Relaxed structures from a DFT study of ZrCl4 adsorbed on fluorinated bixbyite Y2O3(111), with 3.1 bridging F per nm²

They can include metastable forms and reference structures, such as a clean host or a free molecule. Learned potentials proposed many of the starting structures, and made any amorphous part.

A slab (Cl4F12O66Y48Zr), relaxed in r2SCAN+rVV10 with the first 43 atoms held:
131
Lattice="14.9658 0 0 -7.4829 12.9608 0 0 0 30" pbc="T T F"
F 4.047 0.017 5.001
F 12.923 3.493 5
F 5.474 9.456 5.006
F 0.049 6.609 5.212
F -1.782 9.61 5.212
F 1.732 9.696 5.212
O 3.622 6.319 5.573
O -3.82 6.661 5.574
O 0.197 12.935 5.573
O 10.936 0.109 5.799
O 9.258 3.16 5.781
O 2.113 3.43 5.799
O 5.593 3.358 5.781
O 7.597 6.435 5.781
O 9.4 9.412 5.8
Y -1.974 5.538 6.064
Y 3.67 8.479 6.064
Y -1.698 11.896 6.064
Y 3.773 2.04 6.223
Y 7.346 2.067 6.154
Y 11.31 2.242 6.223
Y 9.499 5.325 6.154
Y 5.602 5.561 6.154
Y 7.366 8.671 6.223
Y 0 8.637 6.348
Y 1.764 5.469 6.401
Y -3.626 8.694 6.401
Y 1.86 11.75 6.401
Y 0.272 2.369 6.498
Y -5.563 11.536 6.499
Y 5.291 12.004 6.497
O 1.866 0.789 6.745
O 13.347 1.215 6.743
O 7.237 10.947 6.746
O 5.519 0.789 7.097
O 11.52 4.381 7.097
O -0.263 4.499 7.071
O 5.409 7.783 7.095
O 3.713 10.479 7.072
O -3.451 10.934 7.072
O -1.658 7.551 7.281
O 1.77 7.746 7.28
O -0.112 10.617 7.281
O 7.579 2.295 8.309
O 5.681 5.233 8.304
O 9.181 5.387 8.306
O 11.02 1.939 8.491
O 3.656 2.432 8.472
O 7.765 8.579 8.461
O 2.066 5.168 8.607
O -4.038 8.594 8.607
O 1.978 12.155 8.619
O 0.265 2.146 8.706
O -5.752 11.667 8.71
O 5.504 12.108 8.703
Y 2.108 0.941 9.057
Y 13.1 1.367 9.089
Y 7.226 10.659 9.089
Y 5.649 1.326 9.21
Y 10.97 4.163 9.219
Y 5.828 7.414 9.192
Y 0.038 4.343 9.267
Y 7.491 4.316 9.339
Y -3.742 10.757 9.263
Y 3.728 10.829 9.298
Y 9.114 1.21 9.517
Y 3.974 4.432 9.47
Y 1.883 7.318 9.511
Y 9.336 7.29 9.463
Y -2.108 7.665 9.509
Y 0.202 10.932 9.511
O -1.968 3.521 9.909
O -0.209 6.501 9.886
O 1.966 9.548 9.896
O -1.775 9.886 9.898
O -3.478 12.945 9.934
O 5.474 9.464 9.983
O 7.188 0.018 10.206
O 11.311 6.185 10.186
O 3.921 6.683 10.182
O 5.812 3.245 10.385
O 9.198 3.368 10.435
O 7.408 6.339 10.356
O 13.246 0.89 11.297
O 1.67 1.132 11.345
O 7.61 10.999 11.306
O 0.382 4.14 11.478
O -4.043 10.651 11.49
O 3.817 11.215 11.476
O 9.446 0.807 11.639
O 3.474 4.231 11.621
O 9.478 7.838 11.566
O 1.645 7.495 11.833
O -1.836 7.818 11.83
O 0.098 10.592 11.87
Y -4.038 12.823 12.046
Y -1.67 3.204 12.096
Y -0.175 6.273 12.127
Y 2.199 9.694 12.14
Y 5.621 9.907 12.182
Y -2.016 9.957 12.152
Y 14.93 0.006 12.267
Y -3.73 6.546 12.402
Y 3.633 6.494 12.408
O 11.373 2.488 12.51
Y 5.426 3.518 12.506
Y 7.666 6.615 12.511
Y 0.248 12.73 12.522
Y 11.282 0.219 12.617
Y 9.372 3.029 12.65
Y 1.947 3.104 12.588
Y 9.167 9.714 12.56
O -2.01 5.222 12.792
O 5.705 5.648 12.764
O 4.016 8.607 12.79
O 9.385 5.252 12.9
O -2.069 12.363 12.935
O 7.289 8.712 13.032
O 3.968 1.819 13.052
O 6.874 1.839 13.114
F -5.76 11.938 13.321
F -0.031 2.063 13.38
F 2.101 11.611 13.397
F 5.745 11.942 13.395
F 1.853 5.239 13.52
F -3.848 8.756 13.494
Zr 5.411 0.948 14.349
Cl 9.906 1.328 14.761
Cl 5.351 3.304 15.361
Cl -0.339 12.448 15.376
Cl 3.543 0.037 15.648
